Relaxed structures: In0.25Ga0.75P/GaAs0.3125P0.6875 on GaAs0.5625P0.4375(001)

Each layer is strained to the substrate's lattice, and an alloy is one quasirandom cell.

Bulk In0.25Ga0.75P, strained in its (001) plane (12 Ga, 4 In and 16 P atoms), relaxed in r2SCAN+rVV10:
32
Lattice="7.8588 0 0 0 7.8588 0 0 0 11.0733" pbc="T T T"
Ga 3.978 3.946 0.664
Ga 7.804 3.952 0.657
Ga 3.992 7.84 0.671
In 7.807 7.84 0.667
P 1.959 3.931 1.895
P 2.067 0 1.982
P 5.891 3.946 2.102
P 5.804 7.85 2.19
In 1.977 1.987 3.482
Ga 5.874 1.983 3.501
In 1.979 5.873 3.482
Ga 5.876 5.88 3.492
P 7.766 1.965 4.93
P 4.033 5.882 4.93
P 7.753 5.894 4.904
P 4.017 1.975 4.955
Ga 3.974 3.944 6.256
Ga 7.805 3.946 6.252
Ga 3.978 7.841 6.262
Ga 7.808 7.842 6.256
P 1.972 4.017 7.506
P 1.964 7.767 7.531
P 5.877 3.929 7.637
P 5.894 0.001 7.663
In 1.987 1.977 8.975
Ga 5.877 1.982 8.981
Ga 1.985 5.875 8.957
Ga 5.883 5.878 8.974
P 7.852 5.804 10.268
P 4.041 1.962 10.441
P 7.753 2.06 10.357
P 3.949 5.893 10.352

Bulk GaAs0.3125P0.6875, strained in its (001) plane (5 As, 16 Ga and 11 P atoms), relaxed in r2SCAN+rVV10:
32
Lattice="7.8588 0 0 0 7.8588 0 0 0 10.9014" pbc="T T T"
Ga 3.977 0 0.633
Ga 7.808 0.006 0.642
Ga 3.931 3.929 0.659
Ga 7.856 3.922 0.668
As 1.97 0.008 2.01
P 5.886 0.008 2.008
P 1.972 3.921 2.007
P 5.887 3.922 2.007
Ga 5.891 5.899 3.321
Ga 2.009 2.008 3.407
Ga 5.853 1.96 3.358
Ga 1.967 5.849 3.369
P 3.947 1.964 4.769
As 7.845 1.963 4.768
As 3.945 5.895 4.771
As 7.843 5.896 4.77
Ga 3.981 3.886 6.142
Ga 3.932 0.043 6.171
Ga 7.857 0.003 6.21
Ga 7.808 3.927 6.18
P 1.973 0.008 7.531
P 5.887 0.007 7.532
As 1.974 3.923 7.529
P 5.886 3.922 7.532
Ga 1.965 1.923 8.916
Ga 5.893 1.969 8.87
Ga 1.971 5.937 8.906
Ga 5.886 5.89 8.861
P 3.943 1.965 10.22
P 7.844 1.964 10.219
P 3.943 5.894 10.22
P 7.844 5.894 10.219

A superlattice of the two layers (9 As, 41 Ga, 7 In and 39 P atoms), relaxed in r2SCAN:
96
Lattice="7.8588 0 0 0 7.8588 0 0 0 32.963" pbc="T T T"
In 7.815 0.006 0.702
Ga 3.979 0.051 0.672
Ga 3.976 3.885 0.687
Ga 7.802 3.919 0.719
P 1.966 3.917 1.928
P 2.074 0.013 2.007
P 5.88 3.911 2.129
P 5.793 0.02 2.192
In 1.974 1.986 3.518
Ga 5.871 1.977 3.538
In 1.987 5.874 3.49
Ga 5.863 5.883 3.477
P 4.037 5.883 4.934
P 7.746 5.895 4.889
P 4.015 1.974 4.979
P 7.763 1.963 4.95
Ga 7.803 3.953 6.248
Ga 3.976 3.948 6.26
Ga 3.978 7.838 6.265
Ga 7.806 7.835 6.252
P 1.971 4.02 7.498
P 1.962 7.763 7.521
P 5.879 3.932 7.633
P 5.895 7.857 7.656
Ga 1.984 5.877 8.941
In 1.985 1.974 8.96
Ga 5.878 1.98 8.966
Ga 5.883 5.88 8.961
P 7.853 5.808 10.245
P 7.752 2.055 10.339
P 3.948 5.897 10.326
P 4.041 1.958 10.42
Ga 3.976 3.951 11.699
Ga 7.807 3.956 11.692
Ga 3.994 7.835 11.722
In 7.806 7.835 11.723
P 1.959 3.937 12.925
P 2.07 7.854 13.029
P 5.892 3.958 13.121
P 5.802 7.839 13.242
In 1.982 1.995 14.504
Ga 5.871 2.002 14.5
In 1.976 5.865 14.523
Ga 5.875 5.862 14.546
P 7.755 1.981 15.916
P 4.03 2 15.957
P 4.023 5.861 15.978
P 7.761 5.879 15.956
Ga 4.006 0.005 17.23
Ga 7.779 0.016 17.235
Ga 3.969 3.926 17.32
Ga 7.818 3.913 17.292
As 1.969 0.013 18.573
P 5.887 0.012 18.635
P 1.964 3.914 18.597
P 5.895 3.918 18.675
Ga 1.963 5.853 19.945
Ga 5.895 5.908 19.946
Ga 2.008 2.002 19.991
Ga 5.855 1.951 19.99
P 3.935 1.961 21.368
As 7.857 1.959 21.368
As 3.932 5.898 21.363
As 7.856 5.9 21.366
Ga 3.975 3.888 22.731
Ga 0.006 0.002 22.798
Ga 3.926 0.041 22.761
Ga 7.812 3.928 22.768
P 1.971 0.007 24.114
P 5.89 0.006 24.105
As 1.971 3.924 24.118
P 5.886 3.923 24.113
Ga 5.897 1.964 25.444
Ga 5.89 5.894 25.436
Ga 1.962 1.918 25.49
Ga 1.969 5.941 25.481
P 3.941 1.953 26.779
P 7.847 1.96 26.796
P 3.942 5.905 26.778
P 7.847 5.899 26.795
Ga 7.811 0.006 28.127
Ga 0.005 3.923 28.132
Ga 3.927 3.93 28.082
Ga 3.974 7.858 28.108
P 1.997 3.923 29.45
P 5.866 3.922 29.418
As 1.975 0.005 29.499
P 5.882 0.007 29.48
Ga 5.833 1.991 30.788
Ga 1.991 5.828 30.839
Ga 5.872 5.87 30.751
Ga 2.035 2.029 30.867
As 7.831 2.065 32.15
P 3.968 1.979 32.244
As 7.826 5.792 32.163
As 3.971 5.886 32.255
